Relaxed structures from a DFT study of a proton bound to O at the head-to-tail 90° domain wall on (101) in tetragonal PbTiO3

They can include metastable forms and reference structures, such as a clean host or a free molecule. Learned potentials proposed many of the starting structures, and made any amorphous part.

The defect with the wall at one place (HO156Pb52Ti52, charge +1), relaxed in r2SCAN+rVV10:
261
Lattice="5.7218 7.7498 0 -5.7218 7.7498 0 3.1135 -0.0001 37.0891" pbc="T T T"
O 1.317 1.936 0.407
O 1.317 5.811 0.407
O 1.317 9.686 0.407
O 1.317 13.561 0.406
O -1.535 5.811 0.465
O 4.186 5.811 0.465
O -1.535 9.686 0.465
O 4.186 9.686 0.465
O -0.085 3.874 1.831
O -0.085 7.748 1.831
O 5.637 7.748 1.831
O -0.084 11.623 1.831
Ti -0.274 1.936 2.083
Ti -0.275 5.811 2.083
Ti -0.274 9.686 2.083
Ti -0.274 13.561 2.083
Pb 2.49 3.874 2.208
Pb -3.231 7.749 2.208
Pb 2.49 7.748 2.208
Pb 2.491 11.623 2.208
O 1.265 1.936 3.264
O -1.595 5.811 3.28
O 1.265 5.811 3.265
O 4.128 5.811 3.28
O -1.594 9.687 3.28
O 1.265 9.686 3.264
O 4.128 9.685 3.28
O 1.266 13.561 3.263
O 2.583 3.874 4.682
O -3.138 7.749 4.682
O 2.583 7.748 4.682
O 2.583 11.623 4.682
Ti -3.393 5.811 4.939
Ti 2.327 5.811 4.941
Ti -3.394 9.686 4.941
Ti 2.328 9.685 4.941
Pb -0.65 3.873 5.045
Pb -0.65 7.749 5.045
Pb 5.071 7.748 5.043
Pb -0.65 11.623 5.043
O 1.023 1.935 6.127
O -1.83 5.811 6.119
O 1.022 5.811 6.127
O 3.889 5.811 6.122
O -1.831 9.686 6.121
O 1.023 9.687 6.127
O 3.89 9.686 6.121
O 1.024 13.561 6.125
O -0.522 3.872 7.547
O -0.522 7.749 7.547
O 5.2 7.748 7.545
O -0.522 11.624 7.545
Ti -0.787 5.811 7.791
Ti 4.93 5.811 7.791
Ti -0.789 9.688 7.793
Ti 4.933 9.684 7.793
Pb 1.953 3.876 7.906
Pb 1.953 7.746 7.906
Pb -3.769 7.75 7.894
Pb 1.953 11.622 7.894
O 0.787 1.937 8.972
O -2.086 5.811 8.983
O 0.787 5.811 8.973
O 3.638 5.811 8.992
O -2.087 9.685 8.988
O 0.787 9.685 8.972
O 3.635 9.686 8.988
O 0.787 13.561 8.967
O 2.089 3.873 10.405
O -3.629 7.749 10.396
O 2.089 7.749 10.405
O 2.093 11.623 10.396
Ti 1.828 1.932 10.64
Ti 1.828 9.69 10.64
Ti 1.817 13.561 10.63
Pb -1.155 3.862 10.735
Ti 1.821 5.811 10.652
Pb -1.155 7.76 10.735
Pb 4.562 7.736 10.765
Pb -1.16 11.636 10.765
O 0.526 1.939 11.837
O -2.325 5.811 11.816
O 0.514 5.811 11.833
O 3.391 5.811 11.848
O -2.323 9.688 11.831
O 0.526 9.683 11.837
O 3.399 9.683 11.831
O 0.523 13.561 11.828
O -1.006 3.875 13.246
O -1.006 7.747 13.246
O 4.701 7.746 13.265
O -1.021 11.626 13.265
Ti -1.297 5.811 13.451
Ti 4.438 5.811 13.533
Ti -1.263 9.683 13.496
Ti 4.459 9.689 13.496
Pb 1.479 3.82 13.558
Pb -4.259 7.732 13.608
Pb 1.479 7.802 13.558
Pb 1.463 11.64 13.608
O 0.312 1.936 14.672
O -2.58 5.811 14.667
O 0.291 5.811 14.658
O 3.142 5.811 14.741
O -2.567 9.69 14.697
O 0.312 9.686 14.672
O 3.154 9.682 14.697
O 0.302 13.561 14.683
O 1.647 3.88 16.066
O 1.647 7.742 16.066
O -4.089 7.753 16.088
O 1.633 11.619 16.088
Ti 1.355 5.811 16.194
Ti 1.463 1.947 16.342
Ti 1.463 9.675 16.342
Pb -1.535 7.746 16.444
Pb 4.229 7.817 16.439
Pb -1.492 11.555 16.439
Pb 4.186 11.626 16.444
Ti 1.451 13.561 16.361
O 0.104 1.949 17.538
O -2.746 5.811 17.487
O 0.129 5.811 17.516
O 2.992 5.811 17.496
O -2.74 9.698 17.501
O 0.104 9.673 17.538
O 2.982 9.674 17.501
O 0.112 13.561 17.574
H 2.498 5.812 18.33
O 4.432 3.874 18.928
O -1.328 7.747 18.911
O 4.432 7.748 18.928
O 4.394 11.625 18.911
Ti -1.127 5.811 19.176
Ti 4.642 5.811 19.229
Ti -1.161 9.712 19.178
Ti 4.561 9.66 19.178
Pb -3.88 7.721 19.321
Pb 1.842 11.651 19.321
Pb 1.705 3.7 19.376
Pb 1.704 7.922 19.376
O 3.039 5.811 20.299
O 0.195 9.662 20.349
O 5.917 9.709 20.349
O 3.042 1.934 20.362
O 0.188 5.811 20.364
O 5.943 5.811 20.421
O 3.041 9.688 20.363
O 3.05 13.561 20.358
O 1.726 3.862 21.766
O 1.726 7.76 21.766
O 7.462 7.75 21.787
O 1.74 11.621 21.787
Ti 1.972 5.811 22
Ti 1.967 1.918 22.089
Ti 1.967 9.704 22.089
Ti 1.969 13.561 22.065
Pb -0.786 3.886 22.192
Pb -0.786 7.736 22.192
Pb 4.931 7.747 22.197
Pb -0.791 11.626 22.197
O 3.293 1.939 23.242
O 0.42 5.811 23.209
O 3.287 5.811 23.173
O 6.143 5.811 23.233
O 0.419 9.688 23.231
O 3.293 9.683 23.242
O 6.141 9.684 23.231
O 3.293 13.561 23.229
O 4.831 3.877 24.645
O -0.886 7.749 24.648
O 4.83 7.745 24.645
O 4.836 11.623 24.648
Ti -0.637 5.811 24.916
Ti 5.085 5.811 24.93
Ti -0.647 9.686 24.931
Ti 5.075 9.686 24.931
Pb 2.326 3.88 25.05
Pb -3.39 7.744 25.063
Pb 2.326 7.742 25.05
Pb 2.332 11.628 25.063
O 3.518 1.937 26.091
O 0.674 5.811 26.089
O 3.514 5.811 26.078
O 6.394 5.811 26.104
O 0.668 9.688 26.099
O 3.518 9.685 26.091
O 6.39 9.684 26.099
O 3.523 13.561 26.089
O 2.213 3.874 27.509
O 2.213 7.747 27.509
O 7.939 7.749 27.516
O 2.217 11.623 27.516
Ti 2.461 1.938 27.789
Ti 2.46 5.811 27.785
Ti 2.461 9.684 27.789
Ti 2.464 13.561 27.79
Pb -0.287 3.874 27.912
Pb -0.287 7.748 27.912
Pb 5.436 7.749 27.917
Pb -0.286 11.623 27.917
O 3.773 1.939 28.961
O 0.9 5.811 28.951
O 3.774 5.811 28.956
O 6.625 5.811 28.956
O 0.9 9.685 28.953
O 3.773 9.683 28.961
O 6.621 9.687 28.953
O 3.776 13.561 28.963
O 5.317 3.874 30.378
O -0.406 7.748 30.376
O 5.317 7.748 30.378
O 5.315 11.623 30.376
Ti -0.159 5.811 30.647
Ti 5.566 5.811 30.649
Ti -0.158 9.685 30.649
Ti 5.564 9.686 30.649
Pb 2.82 3.874 30.769
Pb -2.902 7.749 30.769
Pb 2.82 7.748 30.769
Pb 2.82 11.623 30.769
O 4 1.936 31.815
O 1.154 5.811 31.821
O 4 5.811 31.815
O 6.877 5.811 31.825
O 1.154 9.685 31.823
O 4 9.686 31.815
O 6.876 9.687 31.823
O 4 13.561 31.815
O 2.691 3.874 33.238
O 2.691 7.748 33.238
O 8.413 7.749 33.239
O 2.691 11.623 33.239
Ti 2.929 1.936 33.506
Ti 2.93 5.811 33.506
Ti 2.929 9.686 33.506
Ti 2.929 13.561 33.506
Pb 0.194 3.874 33.617
Pb 0.194 7.748 33.617
Pb 5.915 7.749 33.617
Pb 0.194 11.623 33.617
O 4.245 1.936 34.688
O 1.368 5.811 34.671
O 4.245 5.811 34.688
O 7.09 5.811 34.671
O 1.368 9.686 34.671
O 4.245 9.686 34.688
O 7.09 9.686 34.671
O 4.245 13.561 34.688
O 5.764 3.873 36.081
O 0.042 7.748 36.081
O 5.764 7.748 36.081
O 5.763 11.623 36.081
Pb 3.201 3.874 36.441
Ti 0.22 5.811 36.358
Ti 5.942 5.811 36.358
Pb -2.521 7.748 36.441
Pb 3.201 7.748 36.441
Ti 0.22 9.686 36.358
Ti 5.942 9.686 36.358
Pb 3.201 11.623 36.441
